Relaxed point defects in Sr4Sc2O6Te (I4/mmm)

Each is one defect in a periodic cell, named by the atoms that it adds and removes. Nearby atoms may have rearranged, and its site needn't be the most stable one. Unless it was free, the lattice is the bulk crystal's, which may come from another functional.

O in place of one Sc atom (O55Sc17Sr36Te9, charge -3), loosely relaxed in r2SCAN+rVV10:
117
Lattice="12.2481 0 0 0 12.2481 0 6.1241 6.1241 13.4718" pbc="T T T"
Sr 2.078 6.123 1.823
Sr 6.148 6.134 1.84
Sr 10.203 6.134 1.839
Sr 6.144 2.047 1.872
Sr 6.178 10.217 1.876
Sr 10.303 10.161 1.918
Sr 1.947 1.971 1.999
Sr 10.326 2.049 1.958
Sr 1.947 10.311 1.97
O 10.13 12.209 3.137
O 12.268 6.126 3.193
O 6.146 12.264 3.246
O 4.128 6.124 3.253
O 8.151 6.139 3.318
O 6.168 8.164 3.339
O 12.261 10.031 3.346
O 8.172 2.069 3.425
O 6.128 4.099 3.356
O 2.067 4.161 3.414
O 10.195 4.164 3.384
O 2.094 8.105 3.422
O 10.213 8.097 3.395
O 4.145 10.179 3.388
O 2.191 12.251 3.363
O 4.145 2.068 3.485
O 12.221 2.195 3.498
O 8.163 10.222 3.497
Sc 8.149 4.123 3.679
Sc 12.281 4.161 3.749
Sc 4.131 8.145 3.665
Sc 12.293 8.099 3.707
Sc 4.124 12.241 3.718
Sc 4.081 4.105 3.755
Sc 8.198 8.182 3.77
Sc 8.115 12.264 3.867
O 10.078 12.486 4.589
Sr 13.831 13.709 5.268
Sr 6.138 6.164 5.394
Sr 10.204 6.199 5.397
Sr 14.411 6.166 5.393
Sr 6.08 10.247 5.406
Sr 14.345 10.214 5.36
Sr 10.82 10.37 5.365
Sr 6.096 14.322 5.382
Sr 10.209 14.706 5.411
O 8.182 4.116 5.68
O 12.067 4.29 5.725
O 4.204 4.44 5.696
O 8.116 7.911 5.709
O 4.159 7.998 5.651
O 12.262 8.041 5.706
O 4.111 12.065 5.703
O 7.5 12.314 5.791
O 12.697 11.785 6.061
O 14.337 14.375 7.735
O 6.272 6.136 7.829
O 10.13 6.057 7.795
O 14.225 6.139 7.812
O 14.485 9.806 7.79
O 6.132 9.954 7.784
O 10.121 10.362 7.758
O 10.288 14.175 7.761
O 5.88 14.457 7.762
Sr 4.056 4.052 8.024
Sr 4.156 8.153 8.049
Sr 8.255 12.197 8.005
Sr 4.083 12.337 8.043
Sr 8.119 4.226 8.084
Sr 12.311 4.159 8.075
Sr 8.133 8.144 8.053
Sr 12.404 8.116 8.073
Sr 12.18 12.26 8.208
Sc 14.347 10.143 9.709
Sc 6.135 10.179 9.737
Sc 10.211 10.202 9.719
Sc 6.113 14.314 9.709
Sc 10.213 14.295 9.73
Sc 14.297 14.297 9.708
Sc 6.143 6.127 9.806
Sc 10.212 6.128 9.755
Sc 14.314 6.123 9.795
O 6.122 12.247 9.914
O 14.313 12.222 9.927
O 12.254 6.12 10.049
O 16.347 6.117 10.024
O 10.22 8.172 10.016
O 12.276 10.195 9.98
O 8.166 14.288 9.955
O 10.223 16.32 10.047
O 8.189 6.112 10.11
O 6.147 8.155 10.123
O 8.175 10.212 10.058
O 16.359 10.188 10.106
O 10.226 12.249 10.116
O 12.265 14.282 10.068
O 16.324 14.28 10.088
O 6.144 16.332 10.088
O 14.291 16.329 10.061
O 14.296 8.139 10.175
Sr 8.168 12.25 11.541
Sr 8.188 8.17 11.612
Sr 12.251 8.169 11.595
Sr 16.353 8.161 11.631
Sr 12.273 12.228 11.586
Sr 16.342 12.237 11.554
Sr 8.182 16.319 11.609
Sr 12.255 16.322 11.595
Sr 16.341 16.316 11.593
Te 6.135 6.129 13.357
Te 10.223 6.138 13.419
Te 14.321 6.116 13.416
Te 6.159 10.212 13.402
Te 10.209 10.184 13.408
Te 14.31 10.195 13.435
Te 6.149 14.267 13.364
Te 10.211 14.308 13.418
Te 14.311 14.294 13.403

O in place of one Sc atom (O55Sc17Sr36Te9, charge -5), relaxed in r2SCAN+rVV10:
117
Lattice="12.2481 0 0 0 12.2481 0 6.1241 6.1241 13.4718" pbc="T T T"
Sr 2.093 6.121 1.794
Sr 6.178 6.125 1.839
Sr 10.245 6.118 1.818
Sr 6.184 2.05 1.874
Sr 6.185 10.191 1.875
Sr 2.058 1.898 1.99
Sr 10.283 1.895 2.012
Sr 2.055 10.341 1.994
Sr 10.285 10.343 2.006
O 6.176 12.245 2.932
O 12.296 6.118 3.145
O 4.11 6.123 3.243
O 6.172 4.161 3.321
O 8.235 6.121 3.263
O 6.173 8.081 3.343
O 2.434 12.245 3.315
O 9.922 12.242 3.313
O 12.306 2.154 3.405
O 2.113 4.106 3.356
O 10.239 4.108 3.405
O 2.106 8.134 3.357
O 10.241 8.135 3.377
O 12.304 10.088 3.422
O 4.267 2.071 3.603
O 8.077 2.072 3.607
O 4.261 10.17 3.579
O 8.078 10.171 3.611
Sc 4.118 4.116 3.713
Sc 8.222 4.109 3.74
Sc 12.308 4.119 3.686
Sc 4.11 8.13 3.713
Sc 8.231 8.135 3.74
Sc 12.301 8.117 3.689
Sc 4.366 12.242 4.011
Sc 7.99 12.246 4.062
Sr 10.563 10.542 5.28
Sr 14.076 10.533 5.274
Sr 10.563 13.978 5.292
Sr 14.087 13.961 5.275
Sr 6.166 6.128 5.397
Sr 10.294 6.121 5.388
Sr 14.328 6.12 5.389
Sr 6.135 9.825 5.411
Sr 6.138 14.664 5.414
O 6.279 12.239 5.594
O 4.274 4.33 5.68
O 8.02 4.315 5.699
O 12.336 4.377 5.655
O 12.309 7.826 5.655
O 4.244 7.936 5.683
O 8.073 7.919 5.699
O 3.444 12.226 5.844
O 9.029 12.255 5.868
O 12.338 12.274 5.869
O 10.516 9.973 7.73
O 14.122 10.025 7.744
Sr 7.678 12.231 7.673
O 14.366 14.522 7.739
O 10.365 14.662 7.702
O 10.145 6.076 7.798
O 14.474 6.107 7.802
O 6.15 6.214 7.84
O 6.229 9.964 7.807
O 6.073 14.418 7.81
Sr 4.069 4.124 8.046
Sr 8.302 4.14 8.046
Sr 12.297 4.084 8.008
Sr 12.301 8.17 8.005
Sr 4.173 12.35 7.977
Sr 4.134 8.06 8.06
Sr 8.2 8.076 8.061
Sr 12.29 12.131 8.143
Sc 10.249 14.306 9.618
Sc 10.255 10.183 9.654
Sc 14.322 10.166 9.685
Sc 14.328 14.32 9.687
Sc 6.167 6.12 9.807
Sc 10.255 6.116 9.778
Sc 14.34 6.118 9.78
Sc 6.171 10.151 9.758
Sc 6.161 14.332 9.769
O 14.339 12.245 9.922
O 12.296 6.113 9.98
O 8.226 10.171 10.014
O 16.362 10.183 9.985
O 6.148 12.237 9.956
O 10.295 12.249 9.955
O 8.216 14.313 9.987
O 12.293 14.284 10.03
O 8.211 6.119 10.062
O 16.377 6.123 10.085
O 10.257 8.157 10.07
O 14.334 8.154 10.08
O 12.293 10.211 10.128
O 16.36 14.291 10.061
O 6.162 16.34 10.116
O 10.251 16.324 10.106
O 14.336 16.331 10.099
O 6.167 8.149 10.16
Sr 8.241 12.245 11.439
Sr 16.361 12.234 11.513
Sr 8.231 8.168 11.61
Sr 12.288 8.173 11.575
Sr 16.364 8.163 11.618
Sr 12.283 12.255 11.558
Sr 8.229 16.317 11.603
Sr 12.283 16.309 11.571
Sr 16.365 16.325 11.619
Te 10.256 6.125 13.309
Te 14.328 6.117 13.309
Te 6.177 14.28 13.348
Te 6.175 6.121 13.371
Te 6.175 10.204 13.354
Te 10.24 10.195 13.415
Te 14.352 10.196 13.414
Te 10.242 14.288 13.42
Te 14.347 14.289 13.413

Te in place of one Sr atom (O54Sc18Sr35Te10, charge +2), relaxed in r2SCAN+rVV10:
117
Lattice="12.2481 0 0 0 12.2481 0 6.1241 6.1241 13.4718" pbc="T T T"
Sr 6.123 6.126 1.801
Sr 2.049 2.05 1.861
Sr 6.122 2.049 1.875
Sr 10.199 2.049 1.862
Sr 2.048 6.125 1.875
Sr 10.197 6.125 1.875
Sr 2.048 10.199 1.86
Sr 6.122 10.198 1.874
Sr 10.198 10.2 1.86
O 4.085 2.042 3.397
O 8.16 2.042 3.395
O 12.247 2.044 3.371
O 2.04 4.087 3.395
O 6.123 4.089 3.425
O 10.204 4.088 3.397
O 4.087 6.124 3.424
O 8.158 6.124 3.427
O 12.246 6.125 3.404
O 2.04 8.162 3.397
O 6.123 8.16 3.427
O 10.204 8.162 3.393
O 4.085 10.205 3.396
O 8.16 10.206 3.394
O 12.247 10.205 3.372
O 2.043 12.248 3.368
O 6.122 12.248 3.404
O 10.203 12.249 3.374
Sc 4.077 4.078 3.726
Sc 8.168 4.079 3.726
Sc 12.247 4.078 3.702
Sc 4.077 8.169 3.726
Sc 8.168 8.169 3.725
Sc 12.246 8.172 3.702
Sc 4.076 12.248 3.704
Sc 8.169 12.248 3.701
Sc 12.247 12.248 3.655
Sr 6.121 6.124 5.333
Sr 10.214 6.126 5.358
Sr 14.282 6.125 5.359
Sr 6.125 10.214 5.358
Sr 10.217 10.219 5.385
Sr 14.275 10.224 5.386
Sr 6.127 14.283 5.357
Sr 10.219 14.277 5.386
Sr 14.271 14.273 5.386
O 12.254 12.251 5.623
O 8.193 4.048 5.712
O 4.052 4.058 5.711
O 12.245 4.063 5.681
O 4.051 8.192 5.711
O 8.198 8.201 5.711
O 12.241 8.183 5.681
O 4.058 12.244 5.682
O 8.182 12.248 5.68
O 6.131 6.132 7.774
O 10.292 6.123 7.78
O 14.2 6.127 7.783
O 6.123 10.294 7.781
O 14.149 10.339 7.838
O 10.341 10.351 7.834
O 6.12 14.199 7.781
O 10.343 14.152 7.837
O 14.154 14.159 7.841
Sr 12.245 12.249 7.938
Sr 12.247 4.159 8.033
Sr 12.25 8.092 8.033
Sr 4.162 12.247 8.034
Sr 8.091 12.246 8.032
Sr 4.111 4.113 8.078
Sr 8.136 4.116 8.079
Sr 4.112 8.136 8.079
Sr 8.134 8.136 8.078
Sc 6.125 6.127 9.759
Sc 10.235 6.126 9.755
Sc 14.261 6.125 9.759
Sc 6.124 10.236 9.757
Sc 10.196 10.199 9.781
Sc 14.299 10.197 9.786
Sc 6.124 14.262 9.757
Sc 10.195 14.301 9.784
Sc 14.3 14.301 9.789
O 8.186 6.126 10.026
O 16.312 6.126 10.024
O 6.125 8.187 10.027
O 10.278 8.201 10.016
O 14.22 8.199 10.022
O 8.199 10.279 10.02
O 16.297 10.279 10.018
O 8.198 14.22 10.017
O 16.298 14.221 10.02
O 6.125 16.313 10.022
O 10.279 16.298 10.016
O 14.219 16.299 10.021
O 12.248 6.125 10.121
O 6.122 12.249 10.122
O 12.247 10.443 10.356
O 10.441 12.25 10.36
O 14.051 12.249 10.36
O 12.247 14.049 10.361
Te 12.244 12.243 11.37
Sr 8.17 8.17 11.606
Sr 16.33 8.17 11.607
Sr 8.169 16.33 11.605
Sr 16.33 16.331 11.608
Sr 12.248 8.154 11.675
Sr 8.152 12.251 11.676
Sr 16.342 12.25 11.677
Sr 12.248 16.345 11.676
Te 6.132 6.135 13.402
Te 10.196 6.136 13.432
Te 14.295 6.136 13.437
Te 6.125 10.199 13.432
Te 10.198 10.194 13.443
Te 14.292 10.197 13.442
Te 6.123 14.295 13.435
Te 10.194 14.29 13.44
Te 14.298 14.291 13.444

Te in place of one Sr atom (O54Sc18Sr35Te10, charge -2), loosely relaxed in r2SCAN+rVV10:
117
Lattice="12.2481 0 0 0 12.2481 0 6.1241 6.1241 13.4718" pbc="T T T"
Te 8.165 0.009 0.012
Te 4.077 4.071 0.037
Te 8.17 4.087 0.001
Te 12.264 4.068 0.045
Te 4.078 8.166 0.048
Te 8.169 8.158 0.018
Te 12.262 8.17 0.048
Te 0.014 12.247 0.026
Te 4.062 12.251 0.056
Sr 6.135 6.115 1.793
Sr 2.011 2.008 1.94
Sr 6.133 2.037 1.857
Sr 10.205 2.041 1.878
Sr 2.032 6.106 1.865
Sr 10.217 6.121 1.863
Sr 2.011 10.235 1.936
Sr 6.123 10.202 1.864
Sr 10.211 10.174 1.882
O 10.183 12.221 3.208
O 6.139 4.08 3.346
O 4.083 6.098 3.328
O 8.161 6.127 3.318
O 6.119 8.149 3.346
O 6.126 12.241 3.321
O 4.088 2.035 3.39
O 10.201 4.094 3.368
O 12.258 6.107 3.364
O 2.052 8.159 3.379
O 8.159 10.182 3.401
O 8.167 2.049 3.484
O 12.225 2.019 3.494
O 2.042 4.061 3.507
O 10.211 8.137 3.505
O 4.088 10.193 3.507
O 12.229 10.204 3.524
O 2.01 12.248 3.535
Sc 4.118 4.084 3.687
Sc 8.155 4.117 3.688
Sc 12.24 4.08 3.747
Sc 4.114 8.108 3.667
Sc 8.144 8.135 3.699
Sc 4.096 12.248 3.742
Sc 8.164 12.241 3.688
Sc 12.259 8.134 3.756
Sc 12.146 12.24 3.853
Sr 6.14 6.114 5.413
Sr 10.218 6.094 5.411
Sr 14.318 6.124 5.416
Sr 14.462 9.937 5.398
Sr 6.201 10.218 5.407
Sr 10.056 10.169 5.442
Sr 6.128 14.252 5.4
Sr 10.12 14.52 5.441
Sr 14.49 14.328 5.457
O 4.214 4.093 5.659
O 12.054 4.174 5.709
O 8.186 4.261 5.664
O 4.053 7.995 5.657
O 12.433 7.966 5.708
O 8.013 8.123 5.669
O 7.976 12.124 5.653
O 4.275 12.411 5.703
O 11.201 12.38 5.665
Te 12.612 11.872 7.029
O 14.47 14.851 7.747
O 6.109 6.137 7.814
O 14.256 6.058 7.821
O 10.257 6.286 7.786
O 9.747 9.993 7.767
O 6.019 10.144 7.819
O 14.795 10.077 7.789
O 6.258 14.384 7.787
O 9.762 14.456 7.763
Sr 8.242 12.293 8.043
Sr 4.132 4.132 8.091
Sr 8.115 4.064 8.095
Sr 12.37 4.149 8.093
Sr 8.146 8.138 8.095
Sr 12.238 8.111 8.093
Sr 4.166 8.161 8.106
Sr 4.161 12.112 8.093
Sc 14.286 14.316 9.629
Sc 10.211 10.23 9.661
Sc 14.325 10.221 9.707
Sc 10.217 14.289 9.658
Sc 6.141 6.125 9.797
Sc 10.212 6.142 9.754
Sc 14.311 6.124 9.806
Sc 6.149 10.198 9.807
Sc 6.151 14.3 9.757
O 6.132 12.254 10.039
O 14.403 12.267 10.028
O 16.348 14.318 10.044
O 12.255 14.395 10.045
O 8.179 6.133 10.089
O 12.255 6.14 10.086
O 16.349 6.122 10.106
O 6.136 8.159 10.123
O 10.209 8.18 10.121
O 14.326 8.168 10.071
O 12.271 10.115 10.053
O 10.127 12.256 10.071
O 6.143 16.339 10.115
O 10.202 16.348 10.057
O 8.168 10.2 10.172
O 16.364 10.205 10.207
O 8.173 14.308 10.182
O 14.301 16.345 10.192
Sr 12.263 12.262 11.356
Sr 8.201 8.18 11.626
Sr 12.25 8.19 11.597
Sr 16.334 8.173 11.627
Sr 8.19 12.257 11.606
Sr 16.33 12.28 11.593
Sr 8.199 16.325 11.616
Sr 12.239 16.322 11.601
Sr 16.33 16.307 11.612

Te in place of one Sr atom (O54Sc18Sr35Te10, charge -4), relaxed in r2SCAN+rVV10:
117
Lattice="12.2481 0 0 0 12.2481 0 6.1241 6.1241 13.4718" pbc="T T T"
Te 4.082 4.085 0.041
Te 8.155 8.169 0.047
Te 4.066 12.233 0.048
Te 8.143 4.105 0.067
Te 4.065 8.179 0.072
Te 12.243 8.189 0.063
Sr 10.127 2.117 1.781
Sr 6.109 6.132 1.83
Sr 6.114 2.046 1.87
Sr 2.107 2.092 1.879
Sr 2.02 6.119 1.891
Sr 10.195 6.152 1.889
Sr 10.153 10.124 1.897
Sr 6.103 10.209 1.887
Sr 2.023 10.226 1.971
O 12.241 2.148 3.012
O 10.094 12.244 3.014
O 6.11 4.1 3.329
O 4.062 6.103 3.333
O 8.142 6.153 3.348
O 6.102 8.171 3.327
O 4.131 2.051 3.385
O 10.166 4.124 3.371
O 12.236 6.125 3.408
O 2.036 8.164 3.386
O 8.118 10.193 3.407
O 6.122 12.243 3.368
Sc 12.13 12.361 3.408
O 8.124 2.067 3.454
O 2.034 4.11 3.5
O 10.195 8.116 3.545
O 4.069 10.207 3.524
O 12.193 10.225 3.468
O 2.017 12.301 3.471
Sc 8.117 4.129 3.673
Sc 12.223 4.065 3.687
Sc 4.098 8.12 3.691
Sc 8.171 12.252 3.67
Sc 4.084 4.077 3.758
Sc 8.134 8.168 3.779
Sc 12.245 8.175 3.802
Sc 4.075 12.274 3.778
O 11.696 12.817 5.173
Sr 10.182 6.036 5.386
Sr 6.119 6.108 5.433
Sr 14.322 6.143 5.407
Sr 6.205 10.215 5.422
Sr 6.046 14.317 5.406
Sr 10.038 14.446 5.441
Sr 14.432 10.002 5.54
Sr 10.421 10.635 5.575
Sr 13.879 14.004 5.578
O 12.041 4.004 5.668
O 4.365 4.175 5.696
O 8.151 4.255 5.656
O 4.078 7.929 5.656
O 12.517 8.015 5.746
O 7.824 8.07 5.707
O 8.269 12.204 5.654
O 4.308 12.353 5.719
Te 12.678 11.715 7.606
O 14.389 14.854 7.73
O 14.307 5.956 7.803
O 6.136 6.076 7.848
O 10.234 6.218 7.775
O 9.851 9.836 7.767
O 15.213 9.952 7.754
O 6.227 10.272 7.83
O 6.307 14.302 7.792
O 9.747 14.478 7.778
Sr 4.044 4.101 8.078
Sr 8.101 4.058 8.091
Sr 12.345 4.114 8.08
Sr 4.192 8.031 8.108
Sr 12.114 8.125 8.102
Sr 8.141 8.164 8.085
Sr 4.199 12.075 8.089
Sr 8.164 12.28 8.085
Sc 14.285 10.271 9.56
Sc 14.248 14.236 9.606
Sc 10.257 10.233 9.668
Sc 10.216 14.256 9.66
Sc 6.139 6.095 9.818
Sc 10.198 6.113 9.755
Sc 14.291 6.109 9.781
Sc 6.158 10.202 9.822
Sc 6.141 14.287 9.764
O 14.3 8.171 9.979
O 16.335 14.305 9.994
O 8.174 6.107 10.118
O 12.244 6.11 10.055
O 16.334 6.11 10.112
O 6.136 8.148 10.09
O 10.211 8.145 10.127
O 10.101 12.245 10.119
O 6.157 12.258 10.083
O 12.244 14.381 10.09
O 6.137 16.315 10.139
O 10.199 16.326 10.08
O 8.194 10.189 10.172
O 16.379 10.226 10.225
O 14.434 12.254 10.244
O 8.169 14.3 10.199
O 14.287 16.312 10.174
O 12.25 10.068 10.274
Sr 12.267 12.233 11.415
Sr 8.207 8.177 11.608
Sr 12.26 8.155 11.618
Sr 16.291 8.21 11.572
Sr 8.19 12.25 11.626
Sr 16.347 12.257 11.627
Sr 8.199 16.304 11.627
Sr 12.243 16.302 11.596
Sr 16.3 16.284 11.592
Te 14.273 6.117 13.438
Te 6.139 10.227 13.467
Te 6.126 18.363 13.47

Te in place of one Sr atom (O54Sc18Sr35Te10, charge +1, atomic moments summing to 0.6 μB), relaxed in r2SCAN+rVV10:
117
Lattice="12.2481 0 0 0 12.2481 0 6.1241 6.1241 13.4718" pbc="T T T"
Te 12.239 4.068 0.023
Te 12.253 8.177 0.03
Te 12.245 12.25 0.027
Te 4.066 12.251 0.033
Te 8.182 12.257 0.026
Sr 2 2.01 1.921
Sr 6.105 2.017 1.884
Sr 10.259 2 1.919
Sr 2.02 6.133 1.889
Sr 10.22 6.123 1.878
Sr 2.005 10.229 1.926
Sr 6.124 10.242 1.89
Sr 10.242 10.254 1.921
Sr 6.128 6.12 2.009
O 8.169 2.04 3.289
O 6.133 8.186 3.328
O 10.192 8.174 3.33
O 4.063 2.045 3.416
O 2.041 4.092 3.371
O 6.119 4.064 3.387
O 10.204 4.075 3.383
O 4.076 6.13 3.364
O 8.168 6.114 3.44
O 12.24 6.131 3.357
O 4.079 10.201 3.391
O 8.168 10.222 3.402
O 2.023 12.242 3.39
O 12.255 2.037 3.506
O 2.044 8.165 3.49
O 12.246 10.21 3.461
O 6.113 12.256 3.453
O 10.223 12.253 3.482
Sc 4.075 4.083 3.738
Sc 8.168 4.062 3.723
Sc 12.247 4.092 3.729
Sc 4.094 8.166 3.747
Sc 8.167 8.17 3.715
Sc 12.235 8.16 3.732
Sc 4.069 12.247 3.736
Sc 8.166 12.262 3.73
Sc 12.252 12.245 3.84
Sr 14.281 6.041 5.403
Sr 6.088 6.135 5.432
Sr 10.271 6.131 5.406
Sr 6.131 10.126 5.4
Sr 10.195 10.117 5.418
Sr 14.3 10.295 5.43
Sr 14.307 14.239 5.433
Sr 6.202 14.3 5.407
Sr 10.11 14.304 5.426
O 8.135 3.891 5.673
O 4.076 4.21 5.686
O 12.269 4.274 5.683
O 4.329 8.132 5.689
O 12.026 8.104 5.687
O 8.126 8.236 5.669
O 3.908 12.221 5.696
O 8.167 12.437 5.689
O 12.402 12.201 5.807
O 14.404 9.82 7.737
O 6.251 6.053 7.763
O 10.047 6.068 7.776
O 14.321 6.243 7.776
O 9.923 10.127 7.755
O 6.159 10.334 7.769
O 5.973 14.265 7.774
O 10.204 14.516 7.771
O 14.386 14.592 7.763
Sr 4.086 4.046 8.075
Sr 12.242 4.049 8.072
Sr 8.212 4.113 8.067
Sr 4.043 8.134 8.07
Sr 8.199 8.14 8.069
Sr 12.344 8.127 8.063
Sr 8.145 12.17 8.074
Sr 4.19 12.268 8.072
Sr 12.216 12.278 8.282
Sc 6.144 6.112 9.717
Sc 10.183 6.118 9.745
Sc 14.311 6.126 9.749
Sc 6.128 10.195 9.738
Sc 10.188 10.198 9.71
Sc 14.301 10.179 9.678
O 14.407 12.239 9.686
Sc 6.12 14.308 9.742
Sc 10.205 14.309 9.735
Sc 14.302 14.308 9.716
O 12.244 10.1 9.776
O 10.102 12.255 9.831
O 12.261 14.381 9.896
O 12.244 6.126 10.003
O 16.353 6.126 10.034
O 6.132 8.156 10.012
O 8.157 6.118 10.128
O 10.173 8.149 10.094
O 8.143 10.194 10.149
O 16.345 10.179 10.093
O 6.12 12.254 10.072
O 8.149 14.318 10.066
O 16.339 14.308 10.142
O 6.121 16.334 10.079
O 14.316 16.359 10.136
O 14.309 8.144 10.179
O 10.189 16.35 10.153
Sr 12.237 8.143 11.517
Sr 16.347 12.238 11.518
Sr 8.143 12.26 11.529
Sr 12.252 16.364 11.54
Sr 8.138 8.146 11.578
Sr 16.367 8.14 11.564
Sr 8.141 16.348 11.586
Sr 16.36 16.362 11.581
Te 12.254 12.242 12.329
Te 10.249 10.251 13.357
Te 14.23 10.256 13.352
Te 14.249 14.236 13.362
Te 10.249 14.25 13.367

Te in place of one Sr atom (O54Sc18Sr35Te10, charge -3, atomic moments summing to 0.7 μB), relaxed in r2SCAN+rVV10:
117
Lattice="12.2481 0 0 0 12.2481 0 6.1241 6.1241 13.4718" pbc="T T T"
Te 0.037 4.085 0.036
Te 4.105 4.063 0.049
Te 8.165 4.095 0.001
Te 0.027 8.16 0.049
Te 8.167 8.153 0.015
Te 4.101 8.178 0.07
Te 4.087 12.249 0.108
Sr 10.196 2.115 1.818
Sr 6.145 6.121 1.808
Sr 10.196 10.13 1.824
Sr 6.206 1.982 1.931
Sr 2.064 6.119 1.858
Sr 10.218 6.124 1.861
Sr 6.203 10.26 1.929
Sr 1.981 1.978 1.963
Sr 1.985 10.269 1.96
O 10.204 12.247 2.754
O 4.103 6.116 3.289
O 8.145 6.124 3.302
O 4.09 2.042 3.425
O 6.157 4.058 3.399
O 10.219 4.151 3.387
O 12.304 6.124 3.355
O 10.223 8.084 3.443
O 2.055 8.188 3.419
O 6.147 8.186 3.397
O 6.18 12.242 3.375
O 12.171 2.034 3.532
O 2.049 4.054 3.457
O 4.089 10.2 3.501
O 12.172 10.211 3.52
O 1.975 12.244 3.54
O 8.26 2.038 3.583
O 8.261 10.203 3.557
Sc 4.125 4.097 3.683
Sc 8.175 4.119 3.734
Sc 12.258 4.11 3.739
Sc 4.118 8.134 3.693
Sc 8.167 8.126 3.733
Sc 12.271 8.135 3.735
Sc 4.095 12.248 3.72
Sc 11.912 12.248 3.85
Sc 8.438 12.243 3.95
O 10.334 12.238 5.227
Sr 6.136 6.115 5.426
Sr 10.203 6.112 5.436
Sr 14.378 6.114 5.428
Sr 14.375 10.114 5.407
Sr 6.159 10.296 5.4
Sr 6.136 14.161 5.41
Sr 14.437 14.324 5.409
Sr 10.24 9.836 5.527
Sr 10.233 14.654 5.528
O 4.112 4.259 5.648
O 12.145 4.222 5.71
O 8.256 4.318 5.695
O 4.075 7.935 5.659
O 8.178 7.977 5.697
O 12.276 8.092 5.716
O 4.183 12.348 5.694
O 7.594 12.222 5.794
Te 12.371 12.241 6.907
O 14.823 9.999 7.738
O 14.551 14.768 7.735
O 6.152 6.112 7.831
O 14.195 6.085 7.825
O 10.291 6.251 7.823
O 9.808 9.893 7.825
O 6.023 10.041 7.803
O 6.143 14.549 7.785
O 9.732 14.513 7.807
Sr 8.425 12.248 7.968
Sr 4.172 4.104 8.075
Sr 8.09 4.096 8.11
Sr 12.418 4.139 8.105
Sr 12.256 8.045 8.134
Sr 4.181 8.148 8.081
Sr 8.146 8.092 8.119
Sr 4.148 12.103 8.079
Sc 14.322 10.212 9.631
Sc 14.313 14.294 9.625
Sc 10.225 10.191 9.708
Sc 6.158 14.299 9.739
Sc 10.22 14.298 9.685
Sc 6.148 6.117 9.824
Sc 10.227 6.12 9.789
Sc 14.321 6.121 9.816
Sc 6.161 10.188 9.77
O 12.281 10.099 10.027
O 6.139 12.247 9.983
O 14.416 12.25 10.015
O 12.274 14.389 10.036
O 8.193 6.123 10.086
O 12.267 6.126 10.101
O 16.356 6.119 10.074
O 6.149 8.153 10.127
O 14.325 8.169 10.06
O 10.148 12.245 10.077
O 16.361 14.3 10.086
O 6.152 16.334 10.148
O 10.218 16.339 10.12
O 14.313 16.331 10.146
O 10.226 8.152 10.181
O 8.175 10.185 10.174
O 16.368 10.207 10.171
O 8.173 14.305 10.193
Sr 12.282 12.251 11.337
Sr 8.205 8.171 11.642
Sr 12.272 8.185 11.617
Sr 16.335 8.187 11.597
Sr 8.194 12.252 11.581
Sr 16.345 12.261 11.577
Sr 8.205 16.316 11.637
Sr 12.263 16.309 11.613
Sr 16.339 16.301 11.598
Te 6.156 6.127 13.407
Te 14.291 6.131 13.374
